Relaxed structures from a DFT study of gaseous ZrOBr2; name: dibromooxozirconium

They can include metastable forms and fragments. An ion may have rearranged or come apart. Learned potentials proposed many of the starting structures.

The neutral form of ZrOBr2 (2 Br, 1 O and 1 Zr atoms, singlet), relaxed in ωB97X-D3(BJ):
4
pbc="F F F"
Zr 0.086 -0.126 -0.14
O -0.448 -0.032 -1.768
Br 1.761 1.637 0.524
Br -1.398 -1.479 1.384

The cation of ZrOBr2 (2 Br, 1 O and 1 Zr atoms, charge +1, doublet), relaxed in ωB97X-D3(BJ):
4
pbc="F F F"
Zr 0.375 -0.59 -0.674
O -0.622 0.114 -1.838
Br 1.151 1.217 0.97
Br -0.905 -0.741 1.542

The anion of ZrOBr2 (2 Br, 1 O and 1 Zr atoms, charge -1, doublet), relaxed in ωB97X-D3(BJ):
4
pbc="F F F"
Zr -0.009 -0.022 -0.125
O -0.368 -0.079 -1.846
Br 1.796 1.728 0.59
Br -1.419 -1.628 1.381
